Relaxed structures from a DFT study of a Si dangling bond (backed by one Ge, one O and one Si) near the interface of HfO2/SiO2 on Si0.75Ge0.25(001) strained to Si

They can include metastable forms and reference structures, such as a clean host or a free molecule. Learned potentials proposed many of the starting structures, and made any amorphous part.

A reaction's end (ClGe22H4Hf33O130Si100, net moment 1 μB), relaxed in r2SCAN:
290
Lattice="10.8885 0 0 0 10.8885 0 1.0626 -0.3853 38.1647" pbc="T T T"
O 2.854 2.756 0.125
Si 4.057 3.858 0.216
O 8.323 8.128 0.165
Si 9.487 9.264 0.184
Si 1.599 1.742 0.323
Si 2.007 7.045 0.267
Si 4.085 9.383 0.265
Si 7.214 6.97 0.389
Si 7.511 1.792 0.465
Si 9.157 3.562 0.471
Ge 2.838 0.045 1.538
Si 0.258 8.129 1.488
Si 8.525 0.045 1.627
Si 5.692 2.767 1.603
Si 3.075 5.5 1.634
Ge 5.598 8.172 1.628
Ge 8.313 5.373 1.729
Ge 0.07 2.744 1.77
Si 4.308 1.364 2.921
Si 9.822 6.777 2.939
Ge 1.567 4.2 2.981
Si 1.53 9.507 2.959
Ge 7.032 9.605 2.953
Si 6.927 4.078 3.13
Si 4.342 6.796 3.1
Si 9.771 1.28 3.171
Ge 8.414 8.144 4.338
Si 5.623 0.028 4.367
Ge 2.942 2.721 4.351
Si 8.354 2.699 4.428
Si 0.206 5.489 4.426
Si 2.92 8.187 4.366
Si 5.658 5.46 4.507
Si 0.268 10.827 4.462
Si 6.985 1.347 5.744
Si 1.576 6.83 5.738
Si 1.599 1.351 5.79
Si 4.268 4.088 5.772
Si 9.745 4.079 5.771
Si 7.053 6.815 5.81
Si 4.297 9.533 5.757
Si 9.752 9.499 5.761
Ge 8.363 -0.023 7.133
Ge 5.619 2.697 7.139
Si 2.977 0.025 7.158
Si 0.222 2.713 7.154
Ge 2.911 5.459 7.158
Si 8.419 5.455 7.163
Ge 11.076 8.12 7.161
Si 5.669 8.178 7.159
Si 9.746 1.346 8.508
Si 1.554 4.08 8.545
Ge 7.008 4.099 8.523
Si 4.327 6.8 8.527
Ge 1.584 9.535 8.516
Si 4.303 1.35 8.579
Si 9.732 6.776 8.591
Si 7.017 9.512 8.561
Si 5.696 0.006 9.935
Si 11.047 -0.037 9.889
Ge 8.361 2.671 9.939
Si 2.964 2.772 9.904
Si 5.64 5.446 9.934
Si 11.104 5.423 9.947
Si 8.37 8.155 9.945
Ge 2.973 8.153 9.951
Si 1.574 1.34 11.097
Si 9.702 4.082 11.267
Si 1.577 6.779 11.316
Si 6.986 6.799 11.279
Si 4.383 9.532 11.286
Si 9.713 9.516 11.343
Si 7.007 1.321 11.393
Si 4.33 4.097 11.357
Ge 2.962 0.072 12.525
Ge 11.054 2.586 12.498
Ge 8.316 5.424 12.695
Si 2.998 5.52 12.705
Si 11.112 8.149 12.677
Si 8.345 -0.055 12.787
Si 5.68 2.716 12.775
Ge 5.687 8.156 12.758
Ge 1.585 3.986 13.79
Si 1.656 9.552 13.889
Si 9.779 1.281 14.047
Si 9.724 6.82 14.038
Si 4.302 1.312 14.075
Si 6.993 4.07 14.207
Si 4.235 6.906 14.212
Ge 7.052 9.494 14.335
Si 10.938 5.15 15.088
Si 2.638 2.476 15.234
Si 0.541 0.135 15.305
Si 8.752 2.921 15.35
Si 3.288 8.795 15.396
Si 5.097 10.421 15.407
Si 5.834 5.746 15.488
Si 8.273 7.807 15.63
O 1.565 1.342 15.699
O 9.885 4.072 15.76
O 7.084 6.726 15.864
Cl 1.413 6.163 16.276
O 3.019 3.291 16.567
O 8.273 2.107 16.674
O 11.181 10.232 16.71
H 5.363 -0.024 16.802
O 5.097 5.446 16.897
O 2.548 8.791 16.873
O 8.945 8.072 17.086
Si 1.278 9.391 17.727
O 6.426 3.462 17.762
Si 7.825 2.707 18.134
Si 2.558 3.358 18.131
O 10.04 5.899 18.115
Si 5.322 4.563 18.241
O 1.027 3.926 18.25
Si 9.811 7.484 18.353
O 11.242 8.238 18.369
O 9.159 3.518 18.604
O 2.649 1.873 18.721
O 3.823 4.176 18.761
Si 10.468 4.485 18.819
O 1.89 10.288 18.903
O 7.375 1.607 19.189
O 6.083 5.295 19.443
H 5.467 7.92 19.452
Si 2.008 0.793 19.732
O 9.012 7.732 19.748
O 11.395 1.334 20.053
O 6.589 10.216 20.233
O 10.678 4.742 20.377
Si 7.473 0.644 20.494
O 9.073 0.341 20.614
Si 6.383 5.045 21.012
O 2.852 0.625 21.073
Hf 5.892 8.588 21.093
Si 10.351 1.075 21.243
O 7.824 4.419 21.33
Si 9.146 7.99 21.357
O 5.23 4.07 21.625
O 6.316 6.538 21.65
O 3.32 5.828 21.821
O 10.295 8.961 21.757
O 7.054 1.337 21.875
Hf 9.712 4.486 22.037
O 10.034 2.451 22.104
O 7.732 8.494 22.052
O 9.29 6.581 22.209
O 4.198 8.333 22.156
O 1.587 7.781 22.254
O 2.793 3.197 22.364
Si 3.858 4.397 22.388
O 10.993 0.292 22.505
Si 3.032 7.243 22.545
O 4.994 -0.217 22.833
Hf 3.205 1.03 22.985
O 11.295 4.862 23.323
Hf 0.659 9.257 23.281
Hf 7.535 6.685 23.462
O 2.507 10.004 23.546
Hf 6.447 0.94 23.715
O 1.571 1.821 23.943
O 4.86 2.175 23.878
O 3.792 4.673 24.032
O 6.453 5.044 23.986
Hf 10.421 1.558 24.139
O 8.847 4.892 24.113
O 8.396 2.038 24.216
O 3.319 7.239 24.212
O 5.87 7.629 24.237
Hf 4.461 9.255 24.235
Hf 1.831 3.827 24.343
O 11.441 7.836 24.796
Hf 10.412 6.045 24.906
O 8.705 7.467 24.939
O 10.598 10.608 24.903
O 6.271 10.151 24.97
Hf 7.497 3.64 25.168
Hf 5.026 5.963 25.151
O 3.733 0.417 25.277
O 10.964 3.121 25.436
O 1.354 5.511 25.658
O 6.55 1.679 25.759
Hf 4.523 2.271 25.974
O 2.682 3.058 26.101
O 5.588 4.07 26.114
Hf 2.145 7.351 26.139
O 3.696 8.815 26.152
O 6.681 6.299 26.515
O 3.744 6.062 26.679
O 8.581 9.77 26.698
O 9.743 6.003 26.777
Hf 6.797 -0.224 26.871
Hf 8.271 7.597 26.93
Hf 10.501 10.432 26.939
O 1.429 0.794 27.022
O 1.252 9.129 27.023
Hf 3.008 10.494 27.041
O 7.975 3.759 27.08
O 9.904 1.464 27.191
Hf 0.907 2.735 27.306
O 4.69 0.863 27.566
O 6.442 8.844 27.708
Hf 6.476 4.91 28.045
O 1.92 6.921 28.232
O 9.95 7.943 28.191
O 7.262 1.097 28.365
O 10.358 3.915 28.38
Hf 8.843 2.492 28.526
O 2.199 3.813 28.501
O 4.879 3.607 28.571
Hf 3.334 5.496 28.634
O 7.992 6.161 28.73
Hf 9.919 5.861 28.901
O 5.191 6.376 29.019
O 2.758 9.709 29.014
O 10.599 10.338 29.04
Hf 0.813 8.516 29.121
Hf 5.582 1.835 29.361
O 0.909 1.869 29.533
Hf 5.739 8.327 29.529
O 7.261 3.447 29.571
O 5.384 10.473 29.868
O 3.706 1.493 30.083
O 11.044 6.941 30.284
O 9.251 1.877 30.44
Hf 2.351 2.969 30.353
O 2.913 5.118 30.549
O 7.355 8.209 30.518
Hf 10.877 0.494 30.735
Hf 3.563 10.345 30.672
O 9.505 4.654 30.919
O 4.372 8.446 31.049
O 0.925 9.36 31.043
O 5.834 2.483 31.414
Hf 7.904 3.227 31.536
O 1.928 0.845 31.786
O 1.043 3.695 31.808
Si 10.558 4.497 32.118
Si 7.688 8.409 32.082
O 3.483 3.374 32.245
O 7.062 4.916 32.239
Hf 11.142 7.861 32.265
O 9.867 0.081 32.442
O 2.367 7.209 32.428
O 9.149 7.856 32.367
O 7.435 9.955 32.469
Hf 2.49 5.18 32.592
Si 4.813 2.593 32.676
O 7.8 1.71 32.818
O 11.207 5.81 32.79
O 6.486 7.588 32.91
O 3.21 9.831 32.88
Si 8.394 0.24 33.07
O 4.242 1.125 33.102
O 4.711 5.936 33.103
Hf 4.042 7.944 33.091
Si 2.738 0.465 33.158
O 9.765 3.568 33.234
Si 6.359 5.936 33.234
O 5.426 3.319 34.014
O 11.196 8.702 34.086
O 1.915 0.764 34.487
O 2.419 5.168 34.575
O 8.252 0.044 34.704
O 7.172 5.836 34.658
Si 9.973 3.42 34.877
O 3.411 7.592 34.981
O 11.498 2.875 35.248
O 9.626 4.893 35.442
O 9.256 7.453 35.419
O 3.478 2.534 35.528
O 8.793 2.489 35.45
Si 5.104 2.786 35.523
Si 10.761 8.115 35.503
Si 1.947 1.952 35.587
Si 8.479 6.045 35.599
Si 2.435 6.427 35.574
Si 7.798 1.223 35.698
O 6.186 1.559 35.685
O 11.822 6.963 35.911
O 5.441 3.778 36.791
O 10.808 9.196 36.766
O 1.849 1.259 37.062
O 2.85 5.84 37.056
O 7.863 5.97 37.114
O 8.11 0.741 37.213
H 5.803 9.573 37.229
H 10.746 3.64 37.342
O 4.034 7.897 37.978

A reaction's end (ClGe22H4Hf33O130Si100, net moment 1 μB), relaxed in r2SCAN:
290
Lattice="10.8885 0 0 0 10.8885 0 1.0626 -0.3853 38.1647" pbc="T T T"
O 2.838 2.774 0.085
O 8.307 8.144 0.13
Si 4.047 3.869 0.222
Si 9.475 9.277 0.197
Si 1.591 1.756 0.33
Si 1.998 7.066 0.294
Si 4.067 9.399 0.281
Si 7.202 6.987 0.4
Si 7.502 1.809 0.488
Si 9.141 3.58 0.486
Ge 2.825 0.066 1.544
Si 0.242 8.146 1.498
Si 8.515 0.059 1.635
Si 5.676 2.782 1.608
Si 3.07 5.515 1.638
Ge 5.586 8.19 1.629
Ge 8.301 5.398 1.734
Ge 0.065 2.764 1.766
Si 4.292 1.385 2.938
Ge 1.556 4.222 2.997
Si 9.806 6.8 2.961
Si 1.516 9.531 2.97
Ge 7.018 9.624 2.968
Si 6.913 4.101 3.134
Si 4.333 6.816 3.11
Si 9.764 1.303 3.175
Ge 8.4 8.171 4.348
Si 5.611 0.052 4.373
Ge 2.93 2.747 4.357
Si 8.342 2.723 4.427
Si 0.199 5.519 4.434
Si 2.909 8.21 4.369
Si 0.256 -0.035 4.47
Si 5.648 5.483 4.514
Si 1.585 1.38 5.803
Si 6.972 1.379 5.755
Si 4.255 4.117 5.786
Si 9.73 4.107 5.778
Si 7.039 6.842 5.823
Si 1.562 6.866 5.756
Si 9.737 9.531 5.776
Si 4.282 9.56 5.767
Ge 8.352 0.014 7.139
Ge 5.61 2.731 7.146
Si 2.963 0.055 7.165
Si 0.205 2.744 7.158
Ge 2.901 5.493 7.161
Si 8.406 5.484 7.171
Si 5.653 8.206 7.164
Ge 11.066 8.161 7.173
Si 9.732 1.384 8.527
Si 1.536 4.119 8.549
Ge 6.996 4.134 8.545
Si 4.311 6.832 8.544
Ge 1.565 9.585 8.544
Si 4.289 1.384 8.585
Si 9.72 6.809 8.599
Si 7.004 9.546 8.563
Si 5.686 0.042 9.933
Si 11.031 0.019 9.916
Si 2.941 2.806 9.899
Si 5.625 5.482 9.947
Si 8.355 8.19 9.943
Ge 8.36 2.715 9.954
Si 11.09 5.461 9.955
Ge 2.957 8.188 9.953
Si 1.546 1.418 11.14
Si 9.699 4.13 11.299
Si 1.557 6.822 11.329
Si 6.98 6.838 11.294
Si 4.366 9.575 11.286
Si 6.998 1.357 11.395
Si 4.297 4.126 11.358
Si 9.689 9.55 11.351
Ge 2.948 0.117 12.505
Ge 11.06 2.687 12.567
Ge 8.323 5.48 12.711
Si 2.971 5.553 12.708
Ge 5.68 8.208 12.748
Si 11.088 8.19 12.687
Si 8.329 -0.02 12.792
Si 5.651 2.743 12.755
Ge 1.565 4.114 13.926
Si 1.633 9.612 13.878
Si 4.284 1.337 14.066
Si 9.764 1.319 14.055
Si 9.742 6.861 14.092
Si 6.962 4.103 14.173
Si 4.24 6.923 14.183
Ge 7.029 9.537 14.356
Si 2.655 2.518 15.229
Si 0.545 0.204 15.305
Si 8.682 2.94 15.311
Si 10.892 5.226 15.28
Si 3.253 8.777 15.335
Si 5.045 10.429 15.401
Si 5.834 5.774 15.46
Si 8.251 7.847 15.631
O 1.568 1.405 15.734
O 9.773 4.094 15.764
O 7.065 6.76 15.899
O 3.107 3.288 16.584
O 8.201 2.149 16.661
O 11.205 10.31 16.743
H 5.271 -0.023 16.811
O 2.446 8.645 16.801
O 5.1 5.444 16.881
O 8.916 8.089 17.12
Si 1.279 9.383 17.671
O 6.481 3.545 17.945
Si 7.875 2.736 18.137
Si 2.617 3.371 18.123
O 10.128 5.939 18.108
O 1.094 3.971 18.226
Si 5.331 4.637 18.256
Si 9.808 7.512 18.355
O 11.219 8.309 18.409
O 9.232 3.523 18.599
O 2.701 1.889 18.744
O 3.85 4.204 18.797
Si 10.529 4.509 18.789
O 2.086 10.224 18.833
Cl 4.505 8.175 19.131
O 7.473 1.58 19.162
H 3.612 9.147 19.152
O 6 5.516 19.438
Si 2.11 0.744 19.697
O 9.016 7.709 19.779
O 0.59 1.209 20.03
O 6.689 10.146 20.152
Si 7.55 0.602 20.435
O 10.717 4.746 20.364
O 9.141 0.28 20.602
O 2.969 0.534 21.035
Si 6.379 5.156 20.974
Si 10.417 1.025 21.216
O 7.826 4.515 21.264
Si 9.169 7.979 21.379
Hf 5.939 8.795 21.367
O 5.269 4.121 21.583
O 6.329 6.633 21.664
O 7.096 1.266 21.824
O 3.262 5.747 21.837
O 10.33 8.946 21.766
O 10.071 2.417 22.049
Hf 9.722 4.462 21.99
O 7.796 8.541 22.148
O 9.306 6.572 22.235
O 4.159 8.228 22.207
O 2.835 3.119 22.314
O 1.554 7.69 22.301
Si 3.88 4.336 22.352
O 11.067 0.27 22.494
Si 3.002 7.153 22.578
O 5.385 10.275 22.7
Hf 3.147 1.006 22.971
O 11.295 4.813 23.304
Hf 0.68 9.215 23.29
Hf 7.549 6.619 23.476
O 2.561 9.945 23.465
Hf 6.566 0.832 23.682
O 4.893 1.947 23.739
O 1.592 1.801 23.909
O 3.835 4.561 24.012
O 6.463 4.98 23.98
Hf 10.435 1.523 24.121
O 8.855 4.84 24.097
O 8.415 1.962 24.168
O 3.312 7.145 24.247
Hf 1.837 3.814 24.343
O 5.873 7.569 24.253
Hf 4.455 9.153 24.258
O 11.449 7.804 24.817
Hf 10.411 6.013 24.894
O 8.707 7.424 24.938
O 10.623 10.58 24.888
O 6.22 10.119 25.029
O 3.713 0.329 25.205
Hf 7.504 3.583 25.17
Hf 5.03 5.884 25.162
O 10.989 3.056 25.419
O 1.358 5.456 25.641
O 6.574 1.645 25.694
Hf 4.534 2.179 25.88
O 2.709 2.994 26.067
O 5.586 3.982 26.096
Hf 2.147 7.292 26.171
O 3.701 8.755 26.17
O 6.691 6.238 26.5
O 3.748 5.994 26.682
O 8.593 9.741 26.675
O 9.765 5.969 26.766
Hf 6.809 -0.269 26.899
Hf 8.283 7.558 26.938
Hf 10.511 10.395 26.945
O 1.445 0.751 26.999
O 1.268 9.094 27.024
Hf 3.012 10.449 27.046
O 7.988 3.727 27.066
O 9.916 1.427 27.188
Hf 0.932 2.692 27.319
O 4.684 0.862 27.505
O 6.477 8.796 27.71
Hf 6.502 4.885 28.062
O 1.938 6.882 28.238
O 9.964 7.918 28.174
O 7.256 1.103 28.341
O 10.379 3.887 28.36
Hf 8.867 2.465 28.532
O 2.229 3.769 28.485
O 4.894 3.64 28.619
Hf 3.37 5.449 28.66
O 8.014 6.145 28.718
Hf 9.944 5.83 28.908
O 5.217 6.363 29.016
O 2.763 9.698 29.013
O 10.608 10.31 29.03
Hf 0.824 8.487 29.131
Hf 5.588 1.846 29.362
O 0.916 1.841 29.505
Hf 5.755 8.307 29.543
O 7.29 3.436 29.563
O 5.396 10.463 29.822
O 3.717 1.481 30.054
O 11.054 6.916 30.273
O 9.268 1.852 30.43
Hf 2.347 2.944 30.361
O 2.893 5.087 30.547
O 7.373 8.193 30.52
Hf 10.889 0.465 30.74
Hf 3.587 10.336 30.671
O 9.528 4.639 30.893
O 4.388 8.445 31.041
O 0.918 9.338 31.04
O 5.842 2.475 31.397
Hf 7.919 3.217 31.551
O 1.937 0.834 31.76
O 1.043 3.661 31.814
Si 10.565 4.479 32.112
Si 7.701 8.383 32.091
O 3.492 3.354 32.232
O 7.062 4.903 32.225
Hf 11.154 7.845 32.293
O 9.872 0.066 32.434
O 2.38 7.187 32.417
O 9.161 7.82 32.358
O 7.451 9.928 32.474
Hf 2.501 5.158 32.619
Si 4.823 2.575 32.671
O 7.799 1.682 32.789
O 11.222 5.79 32.779
O 6.487 7.566 32.901
O 3.2 9.814 32.856
O 4.253 1.093 33.049
Si 8.4 0.222 33.08
Si 2.739 0.453 33.147
O 4.712 5.919 33.096
Hf 4.043 7.928 33.11
O 9.742 3.565 33.212
Si 6.362 5.914 33.238
O 5.433 3.299 34.002
O 11.188 8.701 34.084
O 1.915 0.761 34.465
O 2.426 5.169 34.583
O 8.255 0.043 34.706
O 7.175 5.819 34.653
Si 9.965 3.416 34.873
O 3.406 7.585 34.971
O 11.494 2.867 35.209
O 8.774 2.488 35.416
O 9.626 4.896 35.416
O 9.249 7.452 35.394
O 3.476 2.526 35.483
Si 5.104 2.78 35.529
Si 10.748 8.121 35.516
Si 1.944 1.946 35.582
Si 8.478 6.043 35.609
Si 2.428 6.425 35.598
Si 7.794 1.219 35.711
O 6.181 1.546 35.667
O 11.81 6.958 35.883
O 5.439 3.778 36.779
O 10.807 9.199 36.764
O 1.848 1.261 37.049
O 2.84 5.857 37.07
O 7.864 5.973 37.113
O 8.115 0.758 37.218
H 5.782 9.589 37.24
H 10.707 3.633 37.336
O 4.015 7.917 37.97

A reaction's end (ClGe22H4Hf33O130Si100, net moment 1 μB), relaxed in r2SCAN:
290
Lattice="10.8885 0 0 0 10.8885 0 1.0626 -0.3853 38.1647" pbc="T T T"
O 2.838 2.759 0.075
O 8.306 8.13 0.123
Si 4.043 3.858 0.219
Si 9.47 9.266 0.197
Si 1.589 1.743 0.321
Si 1.992 7.052 0.288
Si 4.063 9.383 0.267
Si 7.199 6.976 0.395
Si 7.497 1.796 0.481
Si 9.137 3.564 0.476
Ge 2.82 0.049 1.53
Si 0.237 8.131 1.49
Si 8.508 0.045 1.627
Si 5.671 2.768 1.599
Si 3.064 5.5 1.629
Ge 5.58 8.175 1.618
Ge 8.296 5.382 1.722
Ge 0.06 2.746 1.755
Si 4.287 1.367 2.923
Si 9.801 6.781 2.946
Ge 1.551 4.203 2.981
Si 1.513 9.513 2.957
Ge 7.012 9.606 2.955
Si 6.909 4.083 3.123
Si 4.329 6.798 3.097
Si 9.759 1.285 3.164
Ge 2.923 2.727 4.339
Ge 8.394 8.15 4.33
Si 5.604 0.032 4.356
Si 8.337 2.703 4.413
Si 0.192 5.496 4.415
Si 2.904 8.19 4.354
Si 5.642 5.463 4.499
Si 0.25 10.832 4.456
Si 6.965 1.356 5.736
Si 1.555 6.84 5.733
Si 4.278 9.538 5.748
Si 1.581 1.359 5.783
Si 4.249 4.093 5.767
Si 9.727 4.086 5.759
Si 7.033 6.821 5.803
Si 9.73 9.507 5.758
Si 2.958 0.031 7.14
Ge 8.342 -0.01 7.119
Si 0.2 2.72 7.137
Ge 5.598 2.7 7.127
Ge 2.892 5.468 7.138
Si 8.4 5.46 7.145
Ge 11.057 8.13 7.147
Si 5.65 8.186 7.143
Si 9.726 1.357 8.502
Si 1.535 4.088 8.526
Ge 6.992 4.105 8.511
Si 4.303 6.81 8.511
Si 6.997 9.523 8.549
Ge 1.56 9.554 8.507
Si 4.283 1.348 8.569
Si 9.707 6.784 8.576
Si 5.673 0.003 9.93
Si 11.027 -0.019 9.876
Ge 8.341 2.679 9.925
Si 2.936 2.77 9.878
Si 11.079 5.428 9.918
Si 5.618 5.457 9.899
Ge 2.954 8.169 9.921
Si 8.352 8.171 9.926
Si 1.544 1.36 11.103
Si 4.309 4.098 11.308
Si 9.69 4.089 11.254
Si 1.55 6.796 11.272
Si 6.948 6.822 11.252
Si 4.347 9.538 11.292
Si 9.695 9.532 11.332
Si 6.988 1.322 11.383
Ge 2.94 0.092 12.514
Ge 11.027 2.606 12.506
Si 2.975 5.527 12.62
Ge 8.303 5.463 12.634
Si 5.649 2.724 12.738
Si 11.112 8.174 12.651
Si 8.322 -0.053 12.784
Ge 5.656 8.15 12.759
Ge 1.578 4.017 13.784
Si 1.647 9.573 13.897
Si 9.707 6.85 13.991
Si 4.282 1.331 14.065
Si 9.751 1.289 14.064
Si 6.997 4.087 14.123
Si 4.115 6.786 14.353
Ge 7.031 9.488 14.35
Si 10.887 5.173 15.04
Si 2.628 2.501 15.224
Si 0.534 0.16 15.307
Si 8.714 2.966 15.308
H 3.422 5.8 15.296
Si 3.276 8.804 15.398
Si 5.071 10.431 15.394
Si 5.923 5.743 15.459
Si 8.307 7.829 15.632
O 1.552 1.374 15.722
O 9.841 4.108 15.754
O 7.164 6.704 15.9
Cl 1.195 6.259 16.331
O 3.028 3.31 16.572
O 8.163 2.235 16.659
O 11.174 10.265 16.733
H 5.328 -0.01 16.793
O 5.236 5.374 16.888
O 2.532 8.795 16.894
O 8.955 8.081 17.121
Si 1.269 9.413 17.729
Si 2.584 3.395 18.126
Si 7.866 2.696 18.183
O 6.453 3.483 18.151
O 1.05 3.952 18.271
Si 5.334 4.637 18.307
O 9.996 5.913 18.252
Si 9.803 7.515 18.398
O 11.226 8.289 18.439
O 9.225 3.46 18.671
O 2.705 1.923 18.76
O 3.817 4.253 18.773
Si 10.496 4.483 18.852
O 1.915 10.312 18.904
O 7.515 1.432 19.099
O 5.957 5.572 19.473
Si 2.066 0.808 19.722
O 8.997 7.784 19.813
O 0.575 1.354 20.093
O 6.692 10.052 20.157
Si 7.559 0.526 20.424
O 10.735 4.703 20.424
O 9.155 0.251 20.643
Si 6.388 5.181 20.988
O 2.939 0.603 21.06
Si 10.406 1.05 21.25
O 7.829 4.518 21.263
Si 9.189 8.001 21.411
Hf 6 8.792 21.484
O 5.275 4.152 21.609
O 6.384 6.655 21.689
O 7.078 1.212 21.799
O 3.249 5.758 21.837
O 10.354 8.961 21.794
Hf 9.711 4.463 22.024
O 10.025 2.416 22.111
O 4.147 8.229 22.057
O 9.313 6.58 22.246
O 7.849 8.571 22.246
O 1.547 7.7 22.324
O 2.838 3.148 22.35
Si 3.882 4.365 22.367
O 11.08 0.29 22.515
Si 3.01 7.185 22.544
O 5.399 10.273 22.742
Hf 3.14 1.039 22.974
O 11.293 4.826 23.33
Hf 0.697 9.236 23.307
Hf 7.582 6.638 23.512
O 2.592 9.953 23.464
Hf 6.578 0.852 23.693
O 4.902 1.959 23.75
O 1.589 1.819 23.93
O 3.839 4.601 24.025
O 6.469 5.006 23.989
Hf 10.435 1.539 24.144
O 8.859 4.866 24.131
O 8.404 1.977 24.181
O 3.345 7.206 24.219
O 5.879 7.614 24.216
Hf 4.441 9.194 24.294
Hf 1.844 3.833 24.353
O 11.466 7.825 24.838
Hf 10.431 6.032 24.915
O 10.631 10.592 24.904
O 8.734 7.453 24.964
O 6.221 10.15 25.054
O 3.715 0.341 25.228
Hf 7.5 3.603 25.183
Hf 5.039 5.922 25.154
O 10.991 3.081 25.435
O 6.575 1.669 25.713
O 1.38 5.48 25.652
Hf 4.541 2.198 25.892
O 2.716 3.012 26.076
O 5.587 4.01 26.101
Hf 2.16 7.317 26.182
O 3.717 8.775 26.199
O 6.701 6.266 26.491
O 3.763 6.023 26.679
O 8.599 9.764 26.692
O 9.784 5.988 26.786
Hf 6.815 -0.25 26.92
O 1.449 0.771 27.011
Hf 8.294 7.582 26.956
O 1.28 9.116 27.038
Hf 10.518 10.411 26.958
O 7.994 3.751 27.074
Hf 3.017 10.473 27.072
O 9.918 1.445 27.192
Hf 0.936 2.711 27.327
O 4.689 0.885 27.521
O 6.488 8.81 27.718
Hf 6.506 4.909 28.058
O 1.95 6.903 28.243
O 9.97 7.941 28.19
O 7.264 1.124 28.356
O 10.385 3.905 28.371
Hf 8.873 2.486 28.541
O 2.234 3.787 28.488
O 4.9 3.66 28.617
Hf 3.377 5.464 28.66
O 8.017 6.166 28.719
Hf 9.948 5.845 28.921
O 5.222 6.379 29.015
O 2.765 9.718 29.034
O 10.615 10.328 29.039
Hf 0.83 8.504 29.144
Hf 5.594 1.872 29.365
O 0.918 1.858 29.507
Hf 5.761 8.319 29.549
O 7.293 3.458 29.566
O 5.408 10.476 29.823
O 3.725 1.499 30.058
O 11.066 6.926 30.279
O 9.272 1.873 30.437
Hf 2.351 2.958 30.363
O 2.904 5.101 30.546
O 7.379 8.194 30.524
Hf 10.893 0.482 30.748
Hf 3.607 10.355 30.683
O 9.527 4.659 30.897
O 4.397 8.459 31.049
O 0.908 9.352 31.051
O 5.843 2.494 31.398
Hf 7.921 3.232 31.555
O 1.939 0.849 31.759
O 1.044 3.678 31.81
Si 10.565 4.493 32.114
Si 7.701 8.393 32.094
O 3.489 3.365 32.234
O 7.061 4.919 32.222
Hf 11.153 7.857 32.301
O 9.871 0.082 32.436
O 2.38 7.201 32.418
O 9.161 7.83 32.364
O 7.45 9.941 32.464
Hf 2.501 5.172 32.616
Si 4.822 2.587 32.671
O 7.794 1.693 32.788
O 11.222 5.801 32.786
O 6.487 7.58 32.907
O 3.201 9.825 32.857
O 4.253 1.102 33.04
Si 8.396 0.233 33.076
Si 2.738 0.463 33.146
O 4.711 5.931 33.093
Hf 4.042 7.939 33.117
O 9.74 3.572 33.208
Si 6.361 5.927 33.237
O 5.432 3.307 34.002
O 11.188 8.712 34.09
O 1.911 0.767 34.461
O 2.426 5.171 34.578
O 7.172 5.824 34.65
O 8.249 0.045 34.699
Si 9.962 3.418 34.87
O 3.404 7.587 34.974
O 11.491 2.871 35.203
O 8.772 2.489 35.412
O 9.624 4.898 35.411
O 9.247 7.454 35.391
O 3.473 2.529 35.477
Si 5.1 2.783 35.527
Si 10.746 8.123 35.517
Si 1.94 1.951 35.578
Si 8.476 6.045 35.606
Si 2.425 6.424 35.596
Si 7.789 1.22 35.706
O 6.176 1.547 35.661
O 11.807 6.957 35.879
O 5.436 3.778 36.778
O 10.804 9.197 36.766
O 1.843 1.259 37.04
O 2.832 5.844 37.064
O 7.858 5.968 37.106
O 8.11 0.751 37.209
H 5.777 9.571 37.225
H 10.701 3.616 37.325
O 4.009 7.9 37.96
